Relaxed point defects in Ag3Cu3P2S8 (P1)

Each is one defect in a periodic cell, named by the atoms that it adds and removes. Nearby atoms may have rearranged, and its site needn't be the most stable one. Unless it was free, the lattice is the bulk crystal's, which may come from another functional.

One interstitial C atom (Ag12CCu12P8S32, charge +2), loosely relaxed in r2SCAN:
65
Lattice="6.2548 -6.305 7.7088 -6.1573 6.4214 7.7005 -6.2678 -6.3091 7.7062" pbc="T T T"
S -0.904 -1.135 2.19
P -0.118 -0.139 3.841
S -0.923 -0.933 5.548
Ag 0.023 -3.307 5.689
Cu -3.198 -0.859 5.791
S -3.761 -3.128 5.939
S 2.482 -3.122 6.049
S -3.723 3.234 6.004
S -3.77 -6.081 7.695
S 2.472 -6.128 7.689
P -3.169 -4.079 7.657
P 3.096 -4.124 7.744
Ag 0.008 0.029 7.732
S -3.709 0.296 7.711
P -3.109 2.287 7.722
Ag -6.251 -6.302 7.794
S -1.121 -4.021 7.793
S -4.021 -3.082 9.274
S 2.28 -3.194 9.407
S -3.889 3.286 9.378
Cu 3.056 -7.308 9.614
Cu -3.198 -7.24 9.63
Cu -6.282 -3.247 9.633
Cu 0.023 -3.224 9.583
Cu -3.137 -0.969 9.571
Cu -6.159 3.178 9.641
S -7.068 -1.103 9.806
S -0.904 -7.446 9.874
S -0.861 -1.132 9.886
Ag -3.111 -4.694 10.975
S -6.9 -4.46 11.45
S -0.643 -4.472 11.386
S -4.235 -0.184 11.41
S -6.904 1.868 11.372
S 1.965 -6.687 11.54
P -0.107 -6.453 11.52
P -6.335 -0.091 11.464
P -0.053 -0.123 11.509
Ag -3.152 2.098 11.549
S -4.305 -6.761 11.611
Ag 3.088 -4.402 11.558
S -3.461 -2.851 12.841
S -7.091 -0.955 13.173
S -0.924 -7.209 13.251
S -0.837 -0.867 13.286
Cu -3.072 -0.487 13.312
Ag 0.018 -9.565 13.426
Ag -5.973 -3.33 13.541
Ag 0.019 -3.282 13.485
Cu -9.376 -0.836 13.515
Cu -3.199 -7.176 13.592
C -3.921 -3.482 14.226
Ag 0.039 -6.128 15.386
Ag -6.204 0.086 15.374
S -1.13 -10.333 15.522
S -3.752 -6.143 15.562
S -7.293 -3.924 15.554
S -1.179 -3.896 15.608
P -3.195 -4.158 15.671
S -3.976 -3.069 17.222
Cu -3.104 -7.374 17.392
Cu -6.247 -3.153 17.424
S -6.902 -4.471 19.134
S -4.254 -6.69 19.265
Ag -3.162 -4.406 19.267

One interstitial C atom (Ag12CCu12P8S32, charge +4), loosely relaxed in r2SCAN:
65
Lattice="6.2548 -6.305 7.7088 -6.1573 6.4214 7.7005 -6.2678 -6.3091 7.7062" pbc="T T T"
S -0.897 -1.249 2.194
P -0.112 -0.197 3.807
Ag 0.189 -3.29 5.495
S -0.838 -0.98 5.581
Cu -3.09 -0.918 5.888
S -3.752 3.171 5.947
S -3.511 -3.223 5.999
S 2.582 -3.182 5.996
S -3.905 -6.131 7.697
Ag -6.146 -0.048 7.719
S -3.693 0.283 7.718
P -3.141 2.298 7.732
P -3.331 -4.144 7.772
P 3.156 -4.069 7.758
S 2.498 -6.055 7.852
S -1.127 -4.426 8.237
Cu 0.118 -2.841 9.249
S -3.934 3.308 9.337
S -4.025 -3.096 9.397
S 2.334 -3.046 9.38
Cu -3.182 -0.886 9.617
Cu -6.174 3.081 9.606
Cu 3.111 -7.3 9.703
Cu -3.064 -6.65 9.728
C -1.318 -5.413 9.688
Cu -6.28 -3.231 9.661
S -0.82 -7.129 9.754
S -7.151 -1.133 9.774
S -0.906 -0.952 9.765
S -0.784 -4.601 11.175
S -6.978 -4.563 11.374
P -6.394 -0.139 11.41
S -6.957 1.842 11.374
Ag -3.192 1.937 11.363
Ag 3.019 -4.354 11.451
S -4.31 -0.355 11.511
P -0.112 -0.045 11.476
S -4.293 -6.766 11.61
Ag -3.414 -4.318 11.606
S 2.059 -6.739 11.654
P 0.033 -6.566 11.71
S -7.243 -1.007 13.074
S -1.049 -0.803 13.13
S -0.912 -7.351 13.27
Ag -6.092 -3.369 13.336
Ag 0.232 -9.712 13.465
Cu -9.49 -0.874 13.514
Cu -3.321 -0.666 13.538
Cu -3.203 -7.238 13.605
S -3.679 -3.001 13.7
Ag 0.137 -2.744 13.906
Ag -5.838 0.388 14.486
Ag -6.288 -5.959 15.349
S -3.788 -6.004 15.411
P -3.105 -4.028 15.392
Ag -0.064 -0.03 15.413
S -1.071 -10.353 15.542
S -1.064 -4.093 15.525
S -7.375 -3.661 15.467
S -3.936 -3.018 17.024
Cu -6.034 -3.716 17.202
Cu -3.166 -7.158 17.303
Ag -3.184 -4.544 18.887
S -6.903 -4.364 19.128
S -4.327 -6.706 19.259

One interstitial C atom (Ag12CCu12P8S32), loosely relaxed in r2SCAN:
65
Lattice="6.2548 -6.305 7.7088 -6.1573 6.4214 7.7005 -6.2678 -6.3091 7.7062" pbc="T T T"
S -0.895 -1.219 2.14
P -0.116 -0.202 3.765
S -0.909 -0.883 5.528
Ag 0.074 -3.256 5.692
Cu -3.19 -0.875 5.834
S -3.725 -3.137 5.9
S 2.537 -3.106 5.974
S -3.706 3.226 6
P -3.145 -4.043 7.649
Ag 6.233 -6.311 7.731
S -3.779 -6.045 7.703
P 3.126 -4.04 7.71
Ag -6.193 0.047 7.741
P -3.071 2.274 7.724
Ag 0.031 -6.272 7.765
S 2.512 -6.034 7.775
S -1.1 -3.967 7.787
S -3.687 0.281 7.757
S -3.969 -3.027 9.259
S 2.312 -3.012 9.334
S -3.85 3.273 9.363
Cu -6.199 -3.165 9.534
Cu -3.139 -7.255 9.569
Cu 0.06 -3.149 9.581
Cu -6.095 3.145 9.593
Cu 3.088 -7.259 9.667
Cu -3.117 -0.875 9.725
S -0.857 -7.468 9.872
S -7.069 -1.089 9.905
S -0.837 -1.071 9.873
Ag -3.098 -4.749 10.9
S -6.987 -4.574 11.178
S -0.66 -4.468 11.333
Ag 3.001 -4.302 11.423
S -6.792 1.888 11.361
S -4.317 -6.885 11.533
P -0.088 -6.434 11.513
P -6.254 -0.079 11.54
P -0.046 -0.07 11.52
Ag -3.141 1.913 11.469
S 1.986 -6.63 11.584
S -4.204 -0.375 11.678
S -4.283 -3.803 12.951
S -0.918 -7.188 13.231
Ag -6.692 -3.193 13.164
S -0.848 -0.871 13.235
S -7.127 -0.765 13.284
Ag 0.055 -9.551 13.376
Ag 0.071 -3.26 13.374
Cu -9.414 -0.789 13.51
Cu -3.194 -7.111 13.557
Cu -3.065 -1.093 13.845
C -3.501 -2.94 14.105
Ag -6.176 -6.243 15.448
S -1.094 -10.284 15.474
S -3.689 -5.949 15.47
S -7.287 -3.929 15.49
P -3.055 -3.945 15.537
S -1.007 -3.934 15.534
S -3.878 -3.015 17.193
Cu -3.083 -7.147 17.339
Cu -6.145 -3.154 17.302
S -6.868 -4.415 19.075
Ag -3.069 -4.4 19.181
S -4.239 -6.655 19.26

One interstitial C atom (Ag12CCu12P8S32, charge -2), loosely relaxed in r2SCAN:
65
Lattice="6.2548 -6.305 7.7088 -6.1573 6.4214 7.7005 -6.2678 -6.3091 7.7062" pbc="T T T"
S -0.988 -1.113 2.188
P -0.136 -0.146 3.836
Ag 0.078 -3.341 5.545
S -0.929 -0.94 5.551
Cu -3.203 -0.869 5.815
S -3.752 -3.134 5.949
S 2.529 -3.053 6.022
S -3.54 3.245 5.962
S -3.738 -6.059 7.67
P -3.137 -4.057 7.684
S -1.084 -3.988 7.72
P 3.096 -4.018 7.747
S -3.776 0.309 7.701
P -3.056 2.285 7.719
S 2.391 -5.983 7.809
Ag -0.007 -0.023 7.841
Ag -6.249 -6.241 7.881
Cu -6.222 3.329 9.245
S -3.953 -3.112 9.329
S -3.943 3.308 9.311
S 2.316 -3.018 9.385
Cu 0.059 -3.1 9.468
Cu 2.99 -7.376 9.6
Cu -3.166 -7.203 9.591
Cu -3.187 -0.904 9.573
Cu -6.243 -3.23 9.693
S -0.89 -7.49 9.808
S -7.092 -1.08 9.76
S -0.918 -1.108 9.981
Ag -3.158 -4.785 11.219
S -0.584 -4.518 11.191
S -6.852 1.917 11.175
P -0.08 -6.455 11.432
Ag 3.146 -4.355 11.446
P -6.264 -0.033 11.36
S -4.364 -6.929 11.539
S -6.802 -4.443 11.542
S -4.256 -0.257 11.483
Ag -3.276 2.059 11.462
S 1.992 -6.648 11.56
P -0.05 -0.099 11.612
S -3.037 -2.962 12.898
S -0.97 -7.219 13.129
S -7.078 -0.905 13.074
Ag 0.344 -3.368 13.16
Ag 0.04 -9.538 13.443
S -0.573 -0.908 13.391
Cu -3.246 -6.981 13.541
Ag -5.575 -2.985 13.478
Cu -9.329 -0.772 13.459
Cu -2.564 -1.124 14.601
C -2.561 -3.105 14.654
S -1.012 -3.849 15.191
Ag -0.087 -6.185 15.313
Ag -6.258 0.016 15.3
P -4.029 -3.779 15.398
S -3.801 -5.956 15.473
S -7.294 -3.941 15.517
S -1.121 -10.258 15.558
Cu -3.11 -7.136 17.301
S -4.04 -3.108 17.409
Cu -6.319 -3.234 17.482
S -4.231 -6.688 19.227
S -6.994 -4.48 19.227
Ag -3.078 -4.464 19.274

One interstitial C atom (Ag12CCu12P8S32, charge -1, atomic moments summing to 0.7 μB), loosely relaxed in r2SCAN:
65
Lattice="6.2548 -6.305 7.7088 -6.1573 6.4214 7.7005 -6.2678 -6.3091 7.7062" pbc="T T T"
S -0.981 -1.087 2.199
P -0.13 -0.116 3.843
S -0.926 -0.924 5.546
Ag 0.078 -3.318 5.559
Cu -3.201 -0.839 5.799
S -3.749 -3.113 5.946
S 2.527 -3.076 6.03
S -3.532 3.265 5.978
S -3.72 -6.047 7.671
P 3.115 -4.051 7.743
P -3.132 -4.042 7.673
S -1.079 -3.973 7.726
S -3.776 0.321 7.697
P -3.065 2.295 7.732
S 2.408 -6.043 7.756
Ag -0.04 -0.047 7.846
Ag -6.215 -6.233 7.907
S -3.967 -3.072 9.305
S -3.967 3.303 9.326
S 2.325 -3.067 9.383
Cu -6.265 3.292 9.375
Cu 0.071 -3.108 9.479
Cu 2.965 -7.362 9.557
Cu -3.196 -7.242 9.588
Cu -3.172 -0.884 9.575
Cu -6.25 -3.205 9.669
S -7.081 -1.061 9.749
S -0.909 -7.488 9.823
S -0.911 -1.119 10.004
Ag -3.136 -4.72 11.084
S -0.601 -4.511 11.207
S -6.867 1.911 11.218
P -0.097 -6.459 11.44
P -6.259 -0.042 11.371
S 1.977 -6.66 11.545
S -6.816 -4.417 11.523
Ag 3.128 -4.369 11.485
S -4.244 -0.25 11.482
Ag -3.262 2.069 11.472
S -4.339 -6.843 11.558
P -0.025 -0.095 11.606
S -3.026 -2.943 12.941
S -7.058 -0.915 13.083
S -0.967 -7.196 13.163
Ag 0.372 -3.392 13.159
Ag 0.042 -9.523 13.436
S -0.5 -0.903 13.402
Ag -5.637 -3.09 13.479
Cu -9.306 -0.759 13.463
Cu -3.245 -7.032 13.562
Cu -2.618 -1.153 14.36
C -2.589 -3.232 14.63
S -1.016 -3.764 15.213
Ag -0.067 -6.121 15.314
Ag -6.267 0.04 15.318
P -4.073 -3.852 15.407
S -1.109 -10.278 15.547
S -3.819 -5.999 15.489
S -7.305 -3.947 15.548
Cu -3.101 -7.166 17.308
S -4.023 -3.098 17.375
Cu -6.307 -3.218 17.493
S -4.209 -6.687 19.223
S -6.978 -4.481 19.227
Ag -3.097 -4.445 19.288

One interstitial C atom (Ag12CCu12P8S32, charge +1, atomic moments summing to 0.7 μB), loosely relaxed in r2SCAN:
65
Lattice="6.2548 -6.305 7.7088 -6.1573 6.4214 7.7005 -6.2678 -6.3091 7.7062" pbc="T T T"
S -0.929 -1.157 2.212
P -0.133 -0.151 3.852
S -0.93 -0.937 5.564
Ag 0.057 -3.298 5.713
Cu -3.207 -0.865 5.804
S -3.762 -3.136 5.939
S 2.509 -3.131 6.026
S -3.842 3.215 6.012
S -3.747 -6.094 7.683
S 2.483 -6.109 7.7
P -3.166 -4.084 7.659
P 3.105 -4.104 7.742
S -3.747 0.28 7.724
P -3.168 2.283 7.728
S -1.122 -4.014 7.8
Ag -0.023 0.078 7.762
Ag -6.212 -6.237 7.929
S -4.015 -3.074 9.27
S 2.289 -3.168 9.401
S -3.96 3.278 9.379
Cu -3.214 -7.26 9.63
Cu 3.042 -7.317 9.607
Cu 0.036 -3.188 9.569
Cu -3.137 -0.942 9.588
Cu -6.26 -3.246 9.659
Cu -6.217 3.153 9.672
S -0.914 -7.455 9.856
S -7.089 -1.116 9.858
S -0.865 -1.118 9.926
Ag -3.118 -4.687 10.973
S -0.612 -4.5 11.339
S -6.931 -4.477 11.447
S -6.915 1.849 11.429
S 1.968 -6.708 11.54
P -0.104 -6.478 11.503
S -4.25 -0.248 11.472
P -6.341 -0.107 11.514
P -0.03 -0.058 11.515
Ag -3.152 2.036 11.5
S -4.32 -6.762 11.608
Ag 3.055 -4.393 11.58
S -2.98 -2.902 12.913
S -0.937 -7.215 13.231
S -7.087 -0.996 13.211
S -0.758 -0.711 13.333
Ag 0.017 -9.576 13.413
Ag -0.137 -3.2 13.439
Cu -3.032 -0.528 13.356
Ag -5.923 -3.383 13.463
Cu -9.375 -0.905 13.505
Cu -3.212 -7.168 13.587
C -3.909 -3.457 14.12
Ag 0.015 -6.229 15.419
Ag -6.195 0.088 15.367
S -1.123 -10.29 15.533
S -3.782 -6.129 15.543
S -7.386 -3.909 15.496
P -3.197 -4.14 15.602
S -1.16 -3.973 15.625
S -3.991 -3.066 17.168
Cu -6.258 -3.145 17.31
Cu -3.113 -7.329 17.382
S -6.885 -4.416 19.077
Ag -3.17 -4.366 19.216
S -4.236 -6.66 19.264

One interstitial C atom (Ag12CCu12P8S32, charge +3, atomic moments summing to 0.8 μB), loosely relaxed in r2SCAN:
65
Lattice="6.2548 -6.305 7.7088 -6.1573 6.4214 7.7005 -6.2678 -6.3091 7.7062" pbc="T T T"
S -0.898 -1.246 2.193
P -0.113 -0.205 3.808
Ag 0.16 -3.322 5.566
S -0.818 -0.984 5.588
Cu -3.073 -0.905 5.88
S -3.778 3.154 5.943
S -3.481 -3.209 5.997
S 2.58 -3.184 5.994
S -3.891 -6.123 7.674
P 3.165 -4.08 7.746
Ag -6.139 -0.047 7.71
S -3.689 0.279 7.71
P -3.158 2.296 7.733
S 2.526 -6.065 7.84
P -3.316 -4.144 7.77
S -1.138 -4.403 8.243
Cu 0.131 -2.789 9.157
S -3.943 3.303 9.332
S -4.041 -3.08 9.372
S 2.335 -3.05 9.361
Cu -3.205 -0.886 9.616
Cu -6.172 3.086 9.612
Cu 3.092 -7.34 9.698
Cu -3.096 -6.624 9.739
C -1.373 -5.386 9.703
Cu -6.291 -3.224 9.668
S -0.792 -7.097 9.755
S -7.149 -1.12 9.776
S -0.923 -0.94 9.762
S -0.772 -4.599 11.226
S -6.976 -4.569 11.372
Ag 3.03 -4.352 11.436
P -6.396 -0.137 11.422
S -6.943 1.841 11.381
Ag -3.204 1.935 11.36
S -4.315 -0.359 11.517
P -0.109 -0.042 11.468
S -4.292 -6.773 11.623
Ag -3.494 -4.31 11.592
S 2.074 -6.735 11.659
P 0.047 -6.532 11.683
S -7.235 -1.017 13.077
S -1.045 -0.795 13.127
S -0.879 -7.362 13.245
Ag -6.061 -3.363 13.314
Ag 0.285 -9.725 13.462
Cu -9.49 -0.914 13.5
Cu -3.32 -0.691 13.533
Cu -3.165 -7.241 13.59
S -3.659 -3.008 13.717
Ag 0.1 -2.78 13.867
Ag -5.857 0.336 14.559
S -3.784 -6.013 15.403
Ag -6.29 -5.946 15.352
P -3.103 -4.043 15.408
S -7.388 -3.659 15.444
Ag -0.059 -0.021 15.412
S -1.064 -10.34 15.529
S -1.062 -4.095 15.543
S -3.936 -3.057 17.053
Cu -6.059 -3.701 17.191
Cu -3.165 -7.162 17.301
Ag -3.185 -4.504 18.998
S -6.904 -4.363 19.126
S -4.327 -6.7 19.25

One interstitial N atom (Ag12Cu12NP8S32, charge -3), loosely relaxed in r2SCAN:
65
Lattice="6.2548 -6.305 7.7088 -6.1573 6.4214 7.7005 -6.2678 -6.3091 7.7062" pbc="T T T"
S -0.8 -1.091 2.141
P -0.036 -0.128 3.826
S 2.722 -3.206 5.472
S -0.825 -0.955 5.541
Ag 0.289 -3.259 5.704
Cu -3.1 -0.907 5.904
S -3.683 3.178 5.868
S -3.577 -3.219 6.004
S -3.64 -6.206 7.611
P -3.082 2.346 7.632
P -2.864 -4.22 7.683
S -0.801 -4.222 7.744
P 2.792 -4.037 7.661
Ag -6.161 -0.109 7.716
S -3.66 0.355 7.733
S 2.637 -6.298 7.768
Ag -6.123 -5.879 7.754
Ag 0.04 0.029 7.823
N -3.337 -3.553 9.049
S -4.584 -2.396 9.044
S -3.927 3.323 9.26
Cu -3.155 -7.28 9.599
Cu 0.056 -3.128 9.581
Cu -6.184 3.196 9.6
Cu 3.187 -7.284 9.71
Cu -6.509 -3.128 9.825
S 2.28 -3.098 9.825
Cu -3.257 -0.647 9.801
S -0.877 -7.508 9.91
S -0.968 -1.099 9.919
S -7.23 -0.952 9.938
Ag -3.038 -4.49 11.041
Ag -3.042 1.92 11.109
S -0.555 -4.562 11.41
S -6.862 1.962 11.417
S -4.233 -6.607 11.535
Ag 3.073 -4.651 11.536
S -6.95 -4.495 11.496
P -0.063 -0.073 11.523
S 2.016 -6.916 11.615
P -0.062 -6.53 11.561
P -6.336 -0.009 11.552
S -4.278 -0.218 11.752
S -7.148 -0.848 13.236
S -0.865 -7.332 13.252
S -0.821 -0.814 13.279
Ag 0.064 -3.193 13.431
Ag -6.031 -3.141 13.418
Cu -9.415 -0.917 13.396
Cu -3.181 -7.307 13.487
Ag 0.133 -9.775 13.632
S -3.574 -3.262 13.573
Cu -3.099 -0.997 13.585
S -3.702 -6.146 15.384
P -3.069 -4.132 15.369
Ag -5.959 -0.156 15.433
S -1.019 -4.048 15.535
S -7.287 -3.907 15.467
S -1.348 -10.172 15.629
S -3.891 -3.105 16.975
Cu -3.278 -7.267 17.324
Cu -6.144 -3.181 17.289
S -6.817 -4.402 19.107
Ag -3.133 -4.254 19.138
S -4.259 -6.515 19.251

One interstitial N atom (Ag12Cu12NP8S32, charge -1), loosely relaxed in r2SCAN:
65
Lattice="6.2548 -6.305 7.7088 -6.1573 6.4214 7.7005 -6.2678 -6.3091 7.7062" pbc="T T T"
S -0.929 -1.039 2.191
P -0.253 0.181 3.799
S -0.991 -0.776 5.506
Ag 0.093 -3.06 5.61
Cu -3.231 -0.924 5.798
S -3.762 -3.195 5.957
S -3.732 3.272 6.023
S 2.547 -3.156 6.072
Ag -6.24 -6.324 7.748
Ag -0.01 -6.177 7.672
P -3.155 -4.07 7.72
S -3.711 0.257 7.708
P -3.102 2.253 7.706
S -3.728 -6.082 7.828
S 2.489 -6.121 7.756
P 3.11 -4.13 7.775
S -1.112 -3.896 7.758
Ag -6.205 0.213 7.765
S -4.005 -3.056 9.33
S -3.874 3.264 9.329
S 2.248 -3.078 9.359
Cu -2.946 -7.345 9.605
Cu 3.073 -7.343 9.634
Cu -0.009 -3.258 9.642
Cu -6.262 -3.117 9.612
Cu -3.115 -0.924 9.625
Cu -6.139 3.293 9.659
S -0.714 -7.508 9.808
S -7.116 -1.007 9.85
S -0.833 -1.112 9.86
S -0.776 -4.577 11.357
Ag -3.312 -4.355 11.447
S -7.235 -4.23 11.379
S -6.848 1.951 11.382
S 2.013 -6.671 11.537
P -0.06 -6.508 11.505
N -4.941 -5.932 11.526
Ag 2.796 -4.3 11.522
S -4.24 -0.296 11.546
P -0.07 -0.11 11.511
P -6.322 -0.023 11.506
Ag -3.197 2.036 11.507
S -3.994 -7.35 11.585
S -0.852 -0.888 13.239
S -7.153 -0.795 13.222
S -0.706 -7.291 13.287
Ag 0.077 -3.325 13.322
Ag 0.039 -9.746 13.431
Ag -6.175 -3.166 13.407
Cu -3.133 -0.815 13.513
Cu -2.93 -7.244 13.554
Cu -9.437 -0.758 13.562
S -3.711 -3.062 13.698
Ag -6.181 -6.252 15.389
S -3.666 -6.031 15.352
P -3.087 -4.021 15.415
S -7.319 -3.955 15.491
S -1.05 -3.822 15.536
S -1.11 -10.328 15.567
S -3.92 -3.095 17.076
Cu -3.156 -7.191 17.301
Cu -6.164 -3.246 17.314
S -6.911 -4.46 19.077
Ag -3.121 -4.398 19.152
S -4.255 -6.671 19.261

One interstitial N atom (Ag12Cu12NP8S32, charge +1, atomic moments summing to 1.6 μB), loosely relaxed in r2SCAN:
65
Lattice="6.2548 -6.305 7.7088 -6.1573 6.4214 7.7005 -6.2678 -6.3091 7.7062" pbc="T T T"
S -0.921 -1.213 2.24
P -0.089 -0.102 3.79
S -0.867 -0.834 5.537
Cu -3.141 -0.726 5.749
Ag 0.057 -3.205 5.773
S -3.749 3.03 5.946
S 2.531 -3.095 5.989
S -3.747 -2.914 5.951
Ag -0.114 -6.277 7.707
S 2.417 -6.043 7.719
N -4.057 -5.202 7.693
P 3.115 -4.069 7.714
P -3.224 -3.828 7.708
Ag -6.197 0.101 7.716
S -3.683 0.237 7.729
P -3.112 2.214 7.727
S -1.181 -3.97 7.816
S 2.299 -3.059 9.347
S -3.981 -2.882 9.38
S -3.974 3.103 9.4
Cu -6.239 -3.096 9.525
Cu 3.064 -7.269 9.569
Cu 0.026 -3.138 9.553
Cu -3.188 -7.544 9.721
Cu -3.08 -0.804 9.679
Cu -6.221 3.087 9.67
S -0.803 -1.018 9.83
S -0.905 -7.466 9.861
S -7.124 -1.033 9.862
S -6.886 -4.446 11.3
S -0.682 -4.447 11.306
Ag 3.127 -4.449 11.333
Ag -3.209 -4.29 11.383
S 1.942 -6.669 11.501
S -4.259 -6.606 11.514
P -0.13 -6.404 11.495
P -6.34 -0.064 11.53
P -0.04 -0.055 11.504
S -6.9 1.898 11.476
S -4.265 -0.308 11.596
Ag -3.092 1.937 11.562
S -0.904 -0.937 13.144
S -0.932 -7.162 13.224
S -7.138 -0.918 13.236
Ag -6.148 -3.307 13.385
Ag 0.049 -3.313 13.397
Cu -9.409 -1.102 13.388
Ag 0.039 -9.496 13.492
Cu -3.205 -7.139 13.482
Cu -3.177 -0.825 13.561
S -3.701 -3.082 13.693
Ag -6.201 -6.117 15.42
S -3.715 -6.013 15.427
P -3.118 -4.017 15.434
S -10.082 -0.349 15.407
Ag -0.169 -0.178 15.413
S -1.097 -10.421 15.524
S -7.351 -3.851 15.529
S -1.075 -3.907 15.539
S -3.931 -3.024 17.069
Cu -3.146 -7.206 17.338
Cu -6.181 -3.161 17.353
S -6.843 -4.392 19.153
Ag -3.176 -4.216 19.248
S -4.211 -6.549 19.263

One interstitial N atom (Ag12Cu12NP8S32, charge +3), loosely relaxed in r2SCAN:
65
Lattice="6.2548 -6.305 7.7088 -6.1573 6.4214 7.7005 -6.2678 -6.3091 7.7062" pbc="T T T"
S -0.851 -1.097 2.132
P -0.093 -0.15 3.806
S -0.962 -0.924 5.49
Ag 0.069 -3.218 5.795
Cu -3.242 -0.898 5.811
S -3.765 -3.148 5.999
S 2.54 -3.15 5.98
S -3.749 3.241 6.012
Ag -6.244 -6.228 7.697
S -3.757 -6.112 7.738
P -3.127 -4.126 7.692
P 3.161 -4.04 7.737
Ag 0.086 -0.188 7.665
S -3.801 0.255 7.707
P -3.176 2.245 7.728
S 2.554 -6.038 7.777
S -1.054 -4.187 7.796
S -3.93 -3.087 9.311
S 2.306 -3.082 9.355
S -3.885 3.255 9.395
Cu 0.025 -3.213 9.54
Cu -6.181 -3.208 9.585
Cu -3.129 -0.911 9.565
Cu -6.138 3.206 9.617
Cu -3.168 -7.299 9.66
Cu 3.102 -7.271 9.698
S -7.064 -1.091 9.801
S -0.868 -1.144 9.825
S -0.886 -7.481 9.889
Ag -3.085 -4.707 10.984
S -6.91 -4.462 11.334
S -0.665 -4.467 11.384
P -0.045 -0.069 11.398
P -6.324 -0.037 11.431
S -6.826 1.936 11.377
P -0.105 -6.446 11.511
Ag 3.053 -4.305 11.493
S -4.238 -0.348 11.495
Ag -3.056 1.917 11.49
S -4.292 -6.744 11.622
S 1.983 -6.605 11.567
Ag -9.34 1.788 11.762
S -7.235 -0.819 13.094
S -0.901 -7.255 13.221
S -0.868 -0.747 13.167
Ag 0 -9.677 13.268
Ag 0.033 -3.127 13.349
Ag -6.487 -3.286 13.357
Cu -3.111 -0.495 13.437
Cu -9.501 -0.765 13.486
Cu -3.182 -7.216 13.595
S -4.046 -2.624 14.187
N -5.371 -2.262 14.985
Ag -6.1 -0.068 15.324
Ag -0.021 -6.275 15.374
S -1.062 -10.232 15.482
S -3.71 -5.972 15.458
S -7.398 -4.194 15.511
S -1 -3.903 15.518
P -2.992 -4.05 15.739
Cu -5.933 -3.086 16.946
Cu -3.076 -7.258 17.265
S -3.707 -3.109 17.41
S -6.784 -4.381 18.853
S -4.256 -6.732 19.182

One interstitial N atom (Ag12Cu12NP8S32, charge -2, atomic moments summing to 0.7 μB), loosely relaxed in r2SCAN:
65
Lattice="6.2548 -6.305 7.7088 -6.1573 6.4214 7.7005 -6.2678 -6.3091 7.7062" pbc="T T T"
S -0.94 -1.043 2.183
P -0.267 0.166 3.806
S -0.998 -0.785 5.514
S -3.725 -3.204 5.729
Ag 0.099 -3.051 5.655
Cu -3.243 -0.957 5.748
S 2.571 -3.145 6.068
S -3.736 3.28 6.051
Ag -0.029 -6.112 7.705
P -3.256 -4.048 7.696
S -1.16 -3.873 7.749
S -3.694 0.222 7.69
P -3.112 2.228 7.709
Ag -6.165 -6.32 7.76
S -3.687 -6.19 7.801
S 2.487 -6.112 7.759
P 3.129 -4.124 7.769
Ag -6.191 0.214 7.761
S 2.239 -3.063 9.334
S -3.88 3.217 9.344
Cu -2.956 -7.374 9.623
Cu 3.064 -7.378 9.627
Cu -0.032 -3.277 9.627
S -4.027 -3.02 9.554
Cu -3.129 -0.934 9.638
Cu -6.258 -3.089 9.694
Cu -6.144 3.294 9.653
S -0.717 -7.528 9.804
S -0.843 -1.117 9.866
S -7.117 -0.971 9.858
S -0.796 -4.591 11.346
S -7.281 -4.257 11.396
S -6.837 1.971 11.398
S 2.003 -6.634 11.503
P -0.066 -6.515 11.494
N -4.99 -5.928 11.519
Ag -3.307 -4.328 11.529
Ag 2.717 -4.245 11.535
P -0.074 -0.112 11.509
P -6.304 0.004 11.514
Ag -3.167 2.052 11.515
S -3.999 -7.314 11.58
S -4.232 -0.242 11.574
S -0.847 -0.881 13.245
S -7.115 -0.786 13.227
S -0.686 -7.311 13.281
Ag 0.078 -3.325 13.29
Ag -6.166 -3.183 13.378
Ag 0.085 -9.781 13.487
Cu -2.921 -7.209 13.512
Cu -3.129 -0.819 13.526
Cu -9.394 -0.726 13.502
S -3.712 -3.059 13.709
S -3.663 -6.025 15.334
Ag -6.182 -6.272 15.401
P -3.081 -4.023 15.407
S -7.325 -3.959 15.483
S -1.045 -3.822 15.526
S -1.091 -10.323 15.614
S -3.912 -3.115 17.066
Cu -3.158 -7.167 17.285
Cu -6.149 -3.261 17.305
S -6.891 -4.457 19.084
Ag -3.103 -4.449 19.081
S -4.26 -6.708 19.248

One interstitial N atom (Ag12Cu12NP8S32, atomic moments summing to 0.8 μB), loosely relaxed in r2SCAN:
65
Lattice="6.2548 -6.305 7.7088 -6.1573 6.4214 7.7005 -6.2678 -6.3091 7.7062" pbc="T T T"
S -0.949 -1.212 2.271
P -0.09 -0.106 3.801
S -0.855 -0.829 5.559
Ag 0.057 -3.221 5.776
Cu -3.129 -0.714 5.762
S -3.741 -2.89 5.947
S -3.742 3.031 5.944
S 2.539 -3.101 5.995
Ag -0.107 -6.288 7.703
S 2.416 -6.055 7.723
N -4.173 -5.162 7.654
P 3.127 -4.084 7.715
P -3.251 -3.856 7.697
Ag -6.192 0.107 7.715
S -3.68 0.251 7.737
P -3.112 2.231 7.733
S -1.193 -3.995 7.809
S 2.302 -3.061 9.34
S -3.975 -2.872 9.374
S -3.964 3.136 9.399
Cu -6.243 -3.103 9.491
Cu 0.026 -3.145 9.533
Cu 3.033 -7.277 9.591
Cu -3.175 -7.509 9.726
Cu -3.075 -0.799 9.679
Cu -6.207 3.107 9.669
S -7.123 -1.037 9.849
S -0.796 -1.022 9.817
S -0.89 -7.458 9.885
S -6.873 -4.446 11.297
S -0.675 -4.441 11.313
Ag 3.142 -4.434 11.321
Ag -3.21 -4.31 11.338
S -4.262 -6.62 11.528
S 1.954 -6.646 11.52
P -0.121 -6.4 11.503
P -6.337 -0.066 11.52
P -0.048 -0.062 11.501
S -6.899 1.897 11.462
Ag -3.089 1.958 11.55
S -4.257 -0.289 11.585
S -0.936 -0.933 13.126
S -0.926 -7.158 13.237
S -7.138 -0.91 13.218
Ag -6.158 -3.293 13.383
Ag 0.055 -3.292 13.401
Cu -9.406 -1.111 13.376
Ag 0.039 -9.502 13.509
Cu -3.201 -7.136 13.494
Cu -3.208 -0.833 13.552
S -3.703 -3.093 13.687
Ag -6.204 -6.111 15.429
S -3.714 -6.008 15.433
P -3.118 -4.014 15.435
S -10.05 -0.33 15.403
Ag -0.116 -0.306 15.411
S -1.092 -10.485 15.522
S -1.075 -3.898 15.543
S -7.349 -3.837 15.535
S -3.934 -3.031 17.074
Cu -3.146 -7.201 17.346
Cu -6.182 -3.151 17.366
S -6.84 -4.394 19.156
S -4.22 -6.556 19.264
Ag -3.182 -4.224 19.282
